Relaxed crystal structures

Sr8Ta15AsO48 (P1), relaxed in r2SCANh:
{"group": "P1", "cell": {"a": 9.442, "b": 12.306, "c": 9.443, "alpha": 105.76, "beta": 72.91, "gamma": 74.32}, "sites": [["Sr", "1a", 0.6259, 0.9607, 0.6241], ["Sr", "1a", 0.8761, 0.033, 0.8718], ["Sr", "1a", 0.8323, 0.5435, 0.9158], ["Sr", "1a", 0.6599, 0.4627, 0.5861], ["Sr", "1a", 0.1256, 0.9595, 0.1228], ["Sr", "1a", 0.3734, 0.0377, 0.3735], ["Sr", "1a", 0.3308, 0.5445, 0.4148], ["Sr", "1a", 0.1607, 0.4648, 0.089], ["As", "1a", 0.5498, 0.8638, 0.951], ["Ta", "1a", 0.9435, 0.1443, 0.5506], ["Ta", "1a", 0.8972, 0.6489, 0.5974], ["Ta", "1a", 0.5897, 0.3575, 0.9124], ["Ta", "1a", 0.8356, 0.3581, 0.1579], ["Ta", "1a", 0.6604, 0.6437, 0.3415], ["Ta", "1a", 0.6973, 0.1439, 0.3043], ["Ta", "1a", 0.7952, 0.8588, 0.1914], ["Ta", "1a", 0.0544, 0.8582, 0.447], ["Ta", "1a", 0.4458, 0.1417, 0.0486], ["Ta", "1a", 0.412, 0.6457, 0.082], ["Ta", "1a", 0.0868, 0.3623, 0.4147], ["Ta", "1a", 0.3353, 0.3583, 0.6581], ["Ta", "1a", 0.1599, 0.644, 0.842], ["Ta", "1a", 0.1968, 0.144, 0.8053], ["Ta", "1a", 0.3037, 0.8586, 0.6994], ["O", "1a", 0.4631, 0.8572, 0.7967], ["O", "1a", 0.0347, 0.147, 0.7136], ["O", "1a", 0.5668, 0.6469, 0.1811], ["O", "1a", 0.928, 0.3555, 0.3196], ["O", "1a", 0.738, 0.6319, 0.5087], ["O", "1a", 0.7581, 0.3702, 0.9893], ["O", "1a", 0.6199, 0.8706, 0.1144], ["O", "1a", 0.8777, 0.1307, 0.3696], ["O", "1a", 0.6351, 0.9691, 0.8955], ["O", "1a", 0.8622, 0.0244, 0.6033], ["O", "1a", 0.5804, 0.5226, 0.8834], ["O", "1a", 0.9135, 0.4808, 0.6185], ["O", "1a", 0.1347, 0.4772, 0.8312], ["O", "1a", 0.3608, 0.5261, 0.6701], ["O", "1a", 0.6422, 0.0247, 0.3851], ["O", "1a", 0.8528, 0.9768, 0.1112], ["O", "1a", 0.1971, 0.7897, 0.8496], ["O", "1a", 0.2964, 0.2138, 0.6508], ["O", "1a", 0.9377, 0.7125, 0.0127], ["O", "1a", 0.5589, 0.2881, 0.4886], ["O", "1a", 0.7588, 0.2874, 0.6885], ["O", "1a", 0.7222, 0.7269, 0.817], ["O", "1a", 0.0946, 0.2162, 0.4533], ["O", "1a", 0.4227, 0.7846, 0.0325], ["O", "1a", 0.9589, 0.8544, 0.2858], ["O", "1a", 0.5327, 0.148, 0.2143], ["O", "1a", 0.0608, 0.6495, 0.6871], ["O", "1a", 0.4303, 0.3538, 0.8179], ["O", "1a", 0.2408, 0.6345, 0.0093], ["O", "1a", 0.2563, 0.373, 0.4913], ["O", "1a", 0.126, 0.8689, 0.6253], ["O", "1a", 0.3778, 0.1314, 0.8704], ["O", "1a", 0.1366, 0.9771, 0.3934], ["O", "1a", 0.3728, 0.0121, 0.0931], ["O", "1a", 0.074, 0.5273, 0.3904], ["O", "1a", 0.4198, 0.4777, 0.1123], ["O", "1a", 0.6333, 0.4769, 0.3283], ["O", "1a", 0.862, 0.5254, 0.1704], ["O", "1a", 0.1437, 0.0259, 0.889], ["O", "1a", 0.3548, 0.9764, 0.6139], ["O", "1a", 0.6941, 0.7902, 0.3456], ["O", "1a", 0.7964, 0.2135, 0.1504], ["O", "1a", 0.4393, 0.7139, 0.5145], ["O", "1a", 0.0596, 0.2887, 0.9893], ["O", "1a", 0.2583, 0.283, 0.1896], ["O", "1a", 0.24, 0.7162, 0.3052], ["O", "1a", 0.5986, 0.209, 0.948], ["O", "1a", 0.9018, 0.788, 0.5485]]}

Sr8Ta15PO48 (P1), relaxed in r2SCANh:
{"group": "P1", "cell": {"a": 9.42, "b": 12.263, "c": 9.423, "alpha": 105.85, "beta": 72.99, "gamma": 74.34}, "sites": [["Sr", "1a", 0.6259, 0.9607, 0.6241], ["Sr", "1a", 0.8765, 0.0299, 0.8697], ["Sr", "1a", 0.8322, 0.5424, 0.917], ["Sr", "1a", 0.6579, 0.4633, 0.5864], ["Sr", "1a", 0.1246, 0.9598, 0.1234], ["Sr", "1a", 0.3723, 0.037, 0.373], ["Sr", "1a", 0.327, 0.549, 0.4162], ["Sr", "1a", 0.1597, 0.4678, 0.0911], ["P", "1a", 0.5481, 0.8668, 0.9505], ["Ta", "1a", 0.9422, 0.1462, 0.5515], ["Ta", "1a", 0.89, 0.653, 0.605], ["Ta", "1a", 0.5876, 0.3577, 0.9144], ["Ta", "1a", 0.8347, 0.3587, 0.1585], ["Ta", "1a", 0.6589, 0.6446, 0.3426], ["Ta", "1a", 0.6965, 0.1446, 0.304], ["Ta", "1a", 0.7898, 0.8596, 0.1888], ["Ta", "1a", 0.0531, 0.8588, 0.4458], ["Ta", "1a", 0.4456, 0.139, 0.0479], ["Ta", "1a", 0.4147, 0.65, 0.0788], ["Ta", "1a", 0.085, 0.3653, 0.4154], ["Ta", "1a", 0.3343, 0.3589, 0.658], ["Ta", "1a", 0.158, 0.6452, 0.8437], ["Ta", "1a", 0.1953, 0.1453, 0.806], ["Ta", "1a", 0.3045, 0.8598, 0.7034], ["O", "1a", 0.4611, 0.86, 0.807], ["O", "1a", 0.0328, 0.148, 0.7153], ["O", "1a", 0.567, 0.6482, 0.1809], ["O", "1a", 0.9246, 0.3564, 0.322], ["O", "1a", 0.7352, 0.6338, 0.5108], ["O", "1a", 0.7577, 0.3707, 0.9892], ["O", "1a", 0.6211, 0.871, 0.1021], ["O", "1a", 0.8764, 0.1316, 0.3696], ["O", "1a", 0.6296, 0.9638, 0.8971], ["O", "1a", 0.8611, 0.0252, 0.6038], ["O", "1a", 0.5806, 0.5233, 0.8826], ["O", "1a", 0.9096, 0.4843, 0.622], ["O", "1a", 0.1337, 0.4779, 0.8325], ["O", "1a", 0.3587, 0.5278, 0.6707], ["O", "1a", 0.6398, 0.0252, 0.3843], ["O", "1a", 0.8517, 0.9774, 0.1107], ["O", "1a", 0.1941, 0.7919, 0.8523], ["O", "1a", 0.2951, 0.2142, 0.6501], ["O", "1a", 0.9357, 0.7114, 0.0138], ["O", "1a", 0.5579, 0.2893, 0.4891], ["O", "1a", 0.7565, 0.2887, 0.6895], ["O", "1a", 0.7102, 0.7399, 0.8205], ["O", "1a", 0.0925, 0.2186, 0.4561], ["O", "1a", 0.4364, 0.7855, 0.025], ["O", "1a", 0.9559, 0.8552, 0.2858], ["O", "1a", 0.5302, 0.1482, 0.2151], ["O", "1a", 0.0562, 0.6524, 0.6909], ["O", "1a", 0.4287, 0.3545, 0.8188], ["O", "1a", 0.2409, 0.6379, 0.01], ["O", "1a", 0.2549, 0.3752, 0.4919], ["O", "1a", 0.1282, 0.8687, 0.6242], ["O", "1a", 0.3774, 0.1317, 0.8703], ["O", "1a", 0.1353, 0.9788, 0.3932], ["O", "1a", 0.3808, 0.0031, 0.0868], ["O", "1a", 0.0705, 0.5293, 0.3927], ["O", "1a", 0.4194, 0.4796, 0.1126], ["O", "1a", 0.6311, 0.4779, 0.3281], ["O", "1a", 0.8614, 0.5265, 0.1721], ["O", "1a", 0.142, 0.0274, 0.891], ["O", "1a", 0.355, 0.977, 0.6157], ["O", "1a", 0.6896, 0.7926, 0.3455], ["O", "1a", 0.795, 0.2134, 0.1492], ["O", "1a", 0.4391, 0.7146, 0.5174], ["O", "1a", 0.059, 0.2905, 0.9908], ["O", "1a", 0.2558, 0.2803, 0.1902], ["O", "1a", 0.2416, 0.7191, 0.3024], ["O", "1a", 0.5979, 0.2074, 0.9479], ["O", "1a", 0.9011, 0.7891, 0.5494]]}

Sr7MgTa16O48 (Cm), relaxed in r2SCANh:
{"group": "Cm", "cell": {"a": 11.153, "b": 15.223, "c": 12.371, "beta": 116.71}, "sites": [["Sr", "2a", 0, 0, 0], ["Sr", "2a", 0.0348, 0, 0.4989], ["Sr", "2a", 0.4986, 0, 0.9981], ["Sr", "4b", 0.4614, 0.2481, 0.4212], ["Sr", "4b", 0.4965, 0.2498, 0.9191], ["Mg", "2a", 0.5898, 0, 0.4908], ["Ta", "4b", 0.1585, 0.3766, 0.316], ["Ta", "4b", 0.1613, 0.1216, 0.3195], ["Ta", "4b", 0.1936, 0.378, 0.8169], ["Ta", "4b", 0.1948, 0.123, 0.8167], ["Ta", "4b", 0.3007, 0.1274, 0.1014], ["Ta", "4b", 0.3032, 0.3725, 0.1025], ["Ta", "4b", 0.3368, 0.3716, 0.6031], ["Ta", "4b", 0.3388, 0.1245, 0.6007], ["O", "2a", 0.1114, 0, 0.33], ["O", "2a", 0.2525, 0, 0.8298], ["O", "2a", 0.3004, 0, 0.6066], ["O", "2a", 0.3349, 0, 0.1043], ["O", "2a", 0.6096, 0, 0.3347], ["O", "2a", 0.7554, 0, 0.8324], ["O", "2a", 0.7968, 0, 0.6028], ["O", "2a", 0.8356, 0, 0.1052], ["O", "4b", 0.0317, 0.0991, 0.6741], ["O", "4b", 0.0349, 0.4003, 0.6737], ["O", "4b", 0.1266, 0.1085, 0.9354], ["O", "4b", 0.1267, 0.3919, 0.9356], ["O", "4b", 0.1453, 0.3667, 0.4851], ["O", "4b", 0.1508, 0.1412, 0.4835], ["O", "4b", 0.1595, 0.2501, 0.8131], ["O", "4b", 0.1749, 0.401, 0.1742], ["O", "4b", 0.1755, 0.101, 0.174], ["O", "4b", 0.1902, 0.2505, 0.3176], ["O", "4b", 0.2415, 0.2503, 0.089], ["O", "4b", 0.3202, 0.1491, 0.7442], ["O", "4b", 0.3215, 0.3499, 0.7469], ["O", "4b", 0.3437, 0.3915, 0.4359], ["O", "4b", 0.3463, 0.1064, 0.436], ["O", "4b", 0.3685, 0.1419, 0.9824], ["O", "4b", 0.3701, 0.3578, 0.9845], ["O", "4b", 0.3779, 0.2503, 0.5864], ["O", "4b", 0.4614, 0.1506, 0.244], ["O", "4b", 0.4617, 0.3502, 0.2463]]}

Sr7PbTa16O48 (Cm), relaxed in r2SCANh:
{"group": "Cm", "cell": {"a": 11.256, "b": 15.246, "c": 12.379, "beta": 117.02}, "sites": [["Sr", "2a", 0, 0, 0], ["Sr", "2a", 0.0366, 0, 0.5001], ["Sr", "2a", 0.5003, 0, 0.0002], ["Sr", "4b", 0.0392, 0.2503, 0.5784], ["Sr", "4b", 0.0764, 0.2499, 0.0786], ["Pb", "2a", 0.5379, 0, 0.504], ["Ta", "4b", 0.1994, 0.3728, 0.8965], ["Ta", "4b", 0.1997, 0.1272, 0.8971], ["Ta", "4b", 0.2334, 0.1272, 0.3966], ["Ta", "4b", 0.2348, 0.3726, 0.3966], ["Ta", "4b", 0.3416, 0.1228, 0.6827], ["Ta", "4b", 0.3429, 0.3768, 0.6823], ["Ta", "4b", 0.3771, 0.1227, 0.182], ["Ta", "4b", 0.3767, 0.3772, 0.1817], ["O", "2a", 0.2004, 0, 0.3939], ["O", "2a", 0.2297, 0, 0.8936], ["O", "2a", 0.2837, 0, 0.669], ["O", "2a", 0.4223, 0, 0.1688], ["O", "2a", 0.7044, 0, 0.394], ["O", "2a", 0.7293, 0, 0.8938], ["O", "2a", 0.7855, 0, 0.6702], ["O", "2a", 0.9221, 0, 0.1689], ["O", "4b", 0.0021, 0.3993, 0.8256], ["O", "4b", 0.0027, 0.101, 0.8261], ["O", "4b", 0.0738, 0.1493, 0.2529], ["O", "4b", 0.0743, 0.3511, 0.2534], ["O", "4b", 0.1542, 0.25, 0.9096], ["O", "4b", 0.1669, 0.1417, 0.5153], ["O", "4b", 0.1687, 0.3573, 0.5157], ["O", "4b", 0.1915, 0.3915, 0.0636], ["O", "4b", 0.1917, 0.1084, 0.0634], ["O", "4b", 0.2159, 0.1494, 0.7531], ["O", "4b", 0.2162, 0.3508, 0.7531], ["O", "4b", 0.2926, 0.2499, 0.4095], ["O", "4b", 0.347, 0.25, 0.1843], ["O", "4b", 0.3582, 0.1015, 0.3243], ["O", "4b", 0.361, 0.3987, 0.3257], ["O", "4b", 0.3759, 0.2499, 0.6858], ["O", "4b", 0.385, 0.1416, 0.015], ["O", "4b", 0.3847, 0.3585, 0.0147], ["O", "4b", 0.4082, 0.1091, 0.5635], ["O", "4b", 0.4098, 0.3913, 0.564]]}

Sr7PbTa16O48 (Cm), relaxed in HSEsol:
{"group": "Cm", "cell": {"a": 11.161, "b": 15.165, "c": 12.314, "beta": 116.93}, "sites": [["Sr", "2a", 0, 0, 0], ["Sr", "2a", 0.0381, 0, 0.5002], ["Sr", "2a", 0.5003, 0, 0.0002], ["Sr", "4b", 0.0399, 0.2502, 0.58], ["Sr", "4b", 0.0785, 0.2499, 0.0801], ["Pb", "2a", 0.5396, 0, 0.5035], ["Ta", "4b", 0.2003, 0.1272, 0.8983], ["Ta", "4b", 0.2001, 0.3728, 0.8977], ["Ta", "4b", 0.2353, 0.1271, 0.3979], ["Ta", "4b", 0.2367, 0.3726, 0.3978], ["Ta", "4b", 0.3419, 0.1229, 0.6829], ["Ta", "4b", 0.3431, 0.3767, 0.6826], ["Ta", "4b", 0.3785, 0.1228, 0.1822], ["Ta", "4b", 0.3781, 0.3771, 0.1819], ["O", "2a", 0.2004, 0, 0.395], ["O", "2a", 0.2321, 0, 0.8946], ["O", "2a", 0.2836, 0, 0.669], ["O", "2a", 0.4237, 0, 0.1687], ["O", "2a", 0.7041, 0, 0.3952], ["O", "2a", 0.7317, 0, 0.8949], ["O", "2a", 0.7853, 0, 0.6701], ["O", "2a", 0.9236, 0, 0.1688], ["O", "4b", 0.0035, 0.1004, 0.8267], ["O", "4b", 0.003, 0.3998, 0.8262], ["O", "4b", 0.075, 0.1499, 0.2538], ["O", "4b", 0.0755, 0.3505, 0.2542], ["O", "4b", 0.1549, 0.25, 0.9112], ["O", "4b", 0.1678, 0.1419, 0.5167], ["O", "4b", 0.1696, 0.357, 0.517], ["O", "4b", 0.1919, 0.1082, 0.0634], ["O", "4b", 0.1917, 0.3917, 0.0637], ["O", "4b", 0.2168, 0.15, 0.754], ["O", "4b", 0.2171, 0.3503, 0.7539], ["O", "4b", 0.2948, 0.2499, 0.411], ["O", "4b", 0.3466, 0.25, 0.1846], ["O", "4b", 0.3592, 0.101, 0.3247], ["O", "4b", 0.362, 0.3993, 0.3263], ["O", "4b", 0.3781, 0.2499, 0.6862], ["O", "4b", 0.3868, 0.1418, 0.0163], ["O", "4b", 0.3865, 0.3583, 0.0161], ["O", "4b", 0.4094, 0.109, 0.5637], ["O", "4b", 0.4109, 0.3915, 0.5641]]}

Sr8Ta15PO48 (P1), relaxed in HSEsol:
{"group": "P1", "cell": {"a": 9.359, "b": 12.2, "c": 9.362, "alpha": 105.78, "beta": 72.86, "gamma": 74.43}, "sites": [["Sr", "1a", 0.6259, 0.9607, 0.6241], ["Sr", "1a", 0.8767, 0.0317, 0.8695], ["Sr", "1a", 0.8318, 0.5429, 0.9176], ["Sr", "1a", 0.6588, 0.4632, 0.5854], ["Sr", "1a", 0.124, 0.9599, 0.1237], ["Sr", "1a", 0.3726, 0.0381, 0.3724], ["Sr", "1a", 0.3261, 0.5502, 0.4166], ["Sr", "1a", 0.1607, 0.4678, 0.0899], ["P", "1a", 0.5475, 0.8681, 0.9519], ["Ta", "1a", 0.9429, 0.1465, 0.5504], ["Ta", "1a", 0.8894, 0.6534, 0.6054], ["Ta", "1a", 0.5878, 0.3589, 0.9138], ["Ta", "1a", 0.8352, 0.3597, 0.1582], ["Ta", "1a", 0.6584, 0.6448, 0.3427], ["Ta", "1a", 0.6969, 0.1448, 0.3028], ["Ta", "1a", 0.7898, 0.8605, 0.1897], ["Ta", "1a", 0.0527, 0.86, 0.4471], ["Ta", "1a", 0.4461, 0.1394, 0.0471], ["Ta", "1a", 0.4146, 0.6502, 0.0788], ["Ta", "1a", 0.0853, 0.3665, 0.4148], ["Ta", "1a", 0.3349, 0.36, 0.6575], ["Ta", "1a", 0.1574, 0.6453, 0.8435], ["Ta", "1a", 0.1959, 0.1456, 0.8048], ["Ta", "1a", 0.3046, 0.8609, 0.7046], ["O", "1a", 0.4613, 0.8611, 0.8067], ["O", "1a", 0.0315, 0.1484, 0.7164], ["O", "1a", 0.5687, 0.6484, 0.1793], ["O", "1a", 0.9233, 0.3571, 0.3232], ["O", "1a", 0.7347, 0.6335, 0.5111], ["O", "1a", 0.7581, 0.372, 0.9887], ["O", "1a", 0.6206, 0.8723, 0.1023], ["O", "1a", 0.8772, 0.1318, 0.3685], ["O", "1a", 0.6295, 0.9652, 0.8973], ["O", "1a", 0.8607, 0.0253, 0.6036], ["O", "1a", 0.5815, 0.5233, 0.8812], ["O", "1a", 0.9091, 0.4856, 0.6228], ["O", "1a", 0.1328, 0.4791, 0.8328], ["O", "1a", 0.3596, 0.5278, 0.6699], ["O", "1a", 0.6395, 0.0252, 0.3843], ["O", "1a", 0.8515, 0.9788, 0.1102], ["O", "1a", 0.1944, 0.7925, 0.8527], ["O", "1a", 0.2943, 0.215, 0.6492], ["O", "1a", 0.9348, 0.712, 0.0127], ["O", "1a", 0.5586, 0.2897, 0.4895], ["O", "1a", 0.7557, 0.2891, 0.6887], ["O", "1a", 0.7107, 0.7415, 0.8202], ["O", "1a", 0.0929, 0.2197, 0.457], ["O", "1a", 0.4372, 0.7857, 0.024], ["O", "1a", 0.9566, 0.8562, 0.2843], ["O", "1a", 0.5287, 0.1489, 0.2164], ["O", "1a", 0.058, 0.6528, 0.6887], ["O", "1a", 0.427, 0.3554, 0.8202], ["O", "1a", 0.2405, 0.638, 0.01], ["O", "1a", 0.2554, 0.3765, 0.4912], ["O", "1a", 0.1271, 0.8701, 0.6248], ["O", "1a", 0.3784, 0.1318, 0.8691], ["O", "1a", 0.1354, 0.9803, 0.393], ["O", "1a", 0.3805, 0.0032, 0.0867], ["O", "1a", 0.071, 0.5295, 0.3914], ["O", "1a", 0.4188, 0.4815, 0.1131], ["O", "1a", 0.6302, 0.479, 0.3284], ["O", "1a", 0.8623, 0.5264, 0.1715], ["O", "1a", 0.142, 0.0274, 0.891], ["O", "1a", 0.355, 0.9782, 0.6152], ["O", "1a", 0.6901, 0.7931, 0.346], ["O", "1a", 0.7942, 0.2143, 0.1484], ["O", "1a", 0.4382, 0.7156, 0.5168], ["O", "1a", 0.0598, 0.2909, 0.9911], ["O", "1a", 0.2551, 0.281, 0.1895], ["O", "1a", 0.2423, 0.7203, 0.3025], ["O", "1a", 0.5981, 0.2084, 0.9485], ["O", "1a", 0.9008, 0.7893, 0.5477]]}

Sr8Ta15NbO48 (P1), relaxed in r2SCANh:
{"group": "P1", "cell": {"a": 9.468, "b": 12.369, "c": 9.467, "alpha": 105.63, "beta": 72.78, "gamma": 74.38}, "sites": [["Sr", "1a", 0.6259, 0.9607, 0.6241], ["Sr", "1a", 0.8742, 0.0397, 0.8761], ["Sr", "1a", 0.837, 0.5388, 0.9133], ["Sr", "1a", 0.6636, 0.4607, 0.5868], ["Sr", "1a", 0.1268, 0.9606, 0.1238], ["Sr", "1a", 0.3746, 0.0387, 0.3752], ["Sr", "1a", 0.3372, 0.5391, 0.413], ["Sr", "1a", 0.1639, 0.4607, 0.0862], ["Nb", "1a", 0.5579, 0.8563, 0.9469], ["Ta", "1a", 0.9443, 0.1425, 0.5516], ["Ta", "1a", 0.9101, 0.642, 0.5856], ["Ta", "1a", 0.5911, 0.3572, 0.9134], ["Ta", "1a", 0.8372, 0.3575, 0.1588], ["Ta", "1a", 0.6634, 0.6425, 0.3411], ["Ta", "1a", 0.6988, 0.1425, 0.3056], ["Ta", "1a", 0.8017, 0.8574, 0.1941], ["Ta", "1a", 0.0559, 0.8573, 0.4483], ["Ta", "1a", 0.4434, 0.1423, 0.0522], ["Ta", "1a", 0.4092, 0.6429, 0.0866], ["Ta", "1a", 0.0915, 0.3571, 0.413], ["Ta", "1a", 0.3372, 0.3574, 0.6587], ["Ta", "1a", 0.1634, 0.6424, 0.8411], ["Ta", "1a", 0.1989, 0.1425, 0.8055], ["Ta", "1a", 0.3012, 0.8575, 0.6943], ["O", "1a", 0.4631, 0.8541, 0.7874], ["O", "1a", 0.037, 0.1459, 0.7132], ["O", "1a", 0.5674, 0.646, 0.183], ["O", "1a", 0.9331, 0.354, 0.3172], ["O", "1a", 0.7412, 0.6301, 0.5093], ["O", "1a", 0.7591, 0.3702, 0.9912], ["O", "1a", 0.621, 0.8702, 0.1289], ["O", "1a", 0.8792, 0.1298, 0.371], ["O", "1a", 0.6373, 0.9757, 0.8963], ["O", "1a", 0.8624, 0.0241, 0.6043], ["O", "1a", 0.5803, 0.5244, 0.8866], ["O", "1a", 0.9204, 0.476, 0.6132], ["O", "1a", 0.1367, 0.4759, 0.8299], ["O", "1a", 0.3637, 0.5241, 0.6697], ["O", "1a", 0.6461, 0.024, 0.3874], ["O", "1a", 0.8544, 0.9759, 0.1122], ["O", "1a", 0.2021, 0.7863, 0.8468], ["O", "1a", 0.2984, 0.2135, 0.6529], ["O", "1a", 0.9396, 0.7135, 0.0115], ["O", "1a", 0.5607, 0.2864, 0.4881], ["O", "1a", 0.7619, 0.2865, 0.6897], ["O", "1a", 0.7387, 0.7133, 0.8105], ["O", "1a", 0.0971, 0.2136, 0.452], ["O", "1a", 0.4026, 0.7869, 0.0491], ["O", "1a", 0.9634, 0.854, 0.2867], ["O", "1a", 0.5373, 0.146, 0.2129], ["O", "1a", 0.0672, 0.6461, 0.6827], ["O", "1a", 0.4331, 0.3541, 0.817], ["O", "1a", 0.2413, 0.6298, 0.0087], ["O", "1a", 0.2591, 0.3702, 0.491], ["O", "1a", 0.121, 0.8701, 0.6291], ["O", "1a", 0.3794, 0.1298, 0.8708], ["O", "1a", 0.1376, 0.976, 0.396], ["O", "1a", 0.361, 0.0256, 0.1056], ["O", "1a", 0.0805, 0.5242, 0.386], ["O", "1a", 0.4201, 0.4759, 0.1134], ["O", "1a", 0.6369, 0.4759, 0.3302], ["O", "1a", 0.8638, 0.5241, 0.17], ["O", "1a", 0.146, 0.024, 0.8874], ["O", "1a", 0.3544, 0.9758, 0.6124], ["O", "1a", 0.7022, 0.7864, 0.3467], ["O", "1a", 0.7986, 0.2136, 0.1531], ["O", "1a", 0.4398, 0.7137, 0.5119], ["O", "1a", 0.0607, 0.2864, 0.9882], ["O", "1a", 0.2617, 0.287, 0.1897], ["O", "1a", 0.2384, 0.7136, 0.3105], ["O", "1a", 0.5971, 0.2135, 0.9516], ["O", "1a", 0.9032, 0.7865, 0.5481]]}

BaSr7Ta16O48 (Cm), relaxed in r2SCANh:
{"group": "Cm", "cell": {"a": 11.318, "b": 15.281, "c": 12.37, "beta": 117.12}, "sites": [["Ba", "2a", 0, 0, 0], ["Sr", "2a", 0.0361, 0, 0.5037], ["Sr", "2a", 0.4998, 0, 0.004], ["Sr", "2a", 0.5368, 0, 0.505], ["Sr", "4b", 0.4608, 0.2499, 0.427], ["Sr", "4b", 0.4976, 0.2498, 0.9262], ["Ta", "4b", 0.1599, 0.1231, 0.3228], ["Ta", "4b", 0.1605, 0.3773, 0.3239], ["Ta", "4b", 0.192, 0.3765, 0.8219], ["Ta", "4b", 0.1958, 0.1233, 0.8212], ["Ta", "4b", 0.3007, 0.3725, 0.1084], ["Ta", "4b", 0.3053, 0.1281, 0.1084], ["Ta", "4b", 0.3371, 0.1271, 0.6074], ["Ta", "4b", 0.3378, 0.373, 0.6091], ["O", "2a", 0.1154, 0, 0.3343], ["O", "2a", 0.2517, 0, 0.8357], ["O", "2a", 0.3072, 0, 0.6115], ["O", "2a", 0.3323, 0, 0.1094], ["O", "2a", 0.6152, 0, 0.3365], ["O", "2a", 0.7439, 0, 0.8321], ["O", "2a", 0.8089, 0, 0.6115], ["O", "2a", 0.8291, 0, 0.1097], ["O", "4b", 0.0326, 0.3982, 0.6773], ["O", "4b", 0.0348, 0.1009, 0.6792], ["O", "4b", 0.1256, 0.3905, 0.9403], ["O", "4b", 0.1319, 0.1131, 0.9411], ["O", "4b", 0.1519, 0.1413, 0.4898], ["O", "4b", 0.153, 0.3589, 0.4912], ["O", "4b", 0.1603, 0.25, 0.8159], ["O", "4b", 0.1751, 0.3984, 0.1793], ["O", "4b", 0.1814, 0.1036, 0.182], ["O", "4b", 0.1891, 0.2503, 0.3215], ["O", "4b", 0.2452, 0.25, 0.0972], ["O", "4b", 0.3219, 0.1493, 0.7522], ["O", "4b", 0.3218, 0.3528, 0.7535], ["O", "4b", 0.3448, 0.1087, 0.4416], ["O", "4b", 0.3453, 0.3914, 0.4415], ["O", "4b", 0.3643, 0.3556, 0.9885], ["O", "4b", 0.3717, 0.1419, 0.99], ["O", "4b", 0.3814, 0.2503, 0.5957], ["O", "4b", 0.4626, 0.352, 0.2507], ["O", "4b", 0.4642, 0.1491, 0.2528]]}

Sr8Ta15SbO48 (P1), relaxed in r2SCANh:
{"group": "P1", "cell": {"a": 9.467, "b": 12.365, "c": 9.469, "alpha": 105.67, "beta": 72.81, "gamma": 74.36}, "sites": [["Sr", "1a", 0.6259, 0.9607, 0.6241], ["Sr", "1a", 0.8752, 0.0366, 0.8749], ["Sr", "1a", 0.8353, 0.54, 0.9143], ["Sr", "1a", 0.6625, 0.4609, 0.5864], ["Sr", "1a", 0.1238, 0.9603, 0.1246], ["Sr", "1a", 0.3725, 0.0403, 0.3774], ["Sr", "1a", 0.3345, 0.5397, 0.4147], ["Sr", "1a", 0.1617, 0.4611, 0.0879], ["Sb", "1a", 0.5505, 0.8599, 0.952], ["Ta", "1a", 0.9447, 0.1421, 0.551], ["Ta", "1a", 0.9046, 0.644, 0.5915], ["Ta", "1a", 0.5912, 0.3574, 0.9117], ["Ta", "1a", 0.8361, 0.3569, 0.159], ["Ta", "1a", 0.6624, 0.642, 0.3414], ["Ta", "1a", 0.6977, 0.1424, 0.3058], ["Ta", "1a", 0.7997, 0.8572, 0.1943], ["Ta", "1a", 0.0548, 0.8572, 0.4488], ["Ta", "1a", 0.4465, 0.1441, 0.0499], ["Ta", "1a", 0.409, 0.6409, 0.087], ["Ta", "1a", 0.0892, 0.3586, 0.4143], ["Ta", "1a", 0.336, 0.3572, 0.6593], ["Ta", "1a", 0.1624, 0.6424, 0.8414], ["Ta", "1a", 0.1979, 0.1422, 0.806], ["Ta", "1a", 0.3024, 0.857, 0.6949], ["O", "1a", 0.4656, 0.8534, 0.7841], ["O", "1a", 0.0362, 0.1456, 0.7132], ["O", "1a", 0.5673, 0.6449, 0.1816], ["O", "1a", 0.9314, 0.3537, 0.3179], ["O", "1a", 0.7415, 0.6288, 0.5073], ["O", "1a", 0.758, 0.369, 0.991], ["O", "1a", 0.6191, 0.8696, 0.1297], ["O", "1a", 0.8782, 0.1293, 0.3712], ["O", "1a", 0.6391, 0.9759, 0.8944], ["O", "1a", 0.863, 0.0231, 0.6038], ["O", "1a", 0.5802, 0.5216, 0.8856], ["O", "1a", 0.9181, 0.4759, 0.6152], ["O", "1a", 0.1359, 0.4758, 0.8308], ["O", "1a", 0.3631, 0.5236, 0.6703], ["O", "1a", 0.6447, 0.0237, 0.3873], ["O", "1a", 0.8534, 0.9756, 0.1128], ["O", "1a", 0.2012, 0.7864, 0.8469], ["O", "1a", 0.2971, 0.2134, 0.6536], ["O", "1a", 0.9397, 0.7133, 0.0123], ["O", "1a", 0.5598, 0.2861, 0.4891], ["O", "1a", 0.7609, 0.2856, 0.6891], ["O", "1a", 0.7363, 0.712, 0.8119], ["O", "1a", 0.0958, 0.2135, 0.4521], ["O", "1a", 0.4069, 0.7831, 0.0423], ["O", "1a", 0.962, 0.8536, 0.2872], ["O", "1a", 0.535, 0.1467, 0.2144], ["O", "1a", 0.0665, 0.6455, 0.6836], ["O", "1a", 0.4318, 0.3529, 0.8181], ["O", "1a", 0.2411, 0.6298, 0.0091], ["O", "1a", 0.2579, 0.3697, 0.4918], ["O", "1a", 0.1227, 0.869, 0.6278], ["O", "1a", 0.3776, 0.1306, 0.8718], ["O", "1a", 0.1374, 0.9753, 0.3951], ["O", "1a", 0.3652, 0.0201, 0.1005], ["O", "1a", 0.0783, 0.5236, 0.3884], ["O", "1a", 0.4195, 0.4754, 0.1136], ["O", "1a", 0.6353, 0.4754, 0.3299], ["O", "1a", 0.8627, 0.5233, 0.1696], ["O", "1a", 0.1456, 0.0235, 0.8878], ["O", "1a", 0.3537, 0.9759, 0.6128], ["O", "1a", 0.7005, 0.7862, 0.3466], ["O", "1a", 0.7974, 0.2128, 0.1531], ["O", "1a", 0.4394, 0.7129, 0.5114], ["O", "1a", 0.0594, 0.2861, 0.9889], ["O", "1a", 0.2609, 0.2848, 0.1898], ["O", "1a", 0.2383, 0.7133, 0.3094], ["O", "1a", 0.5978, 0.2117, 0.9507], ["O", "1a", 0.903, 0.7857, 0.5486]]}
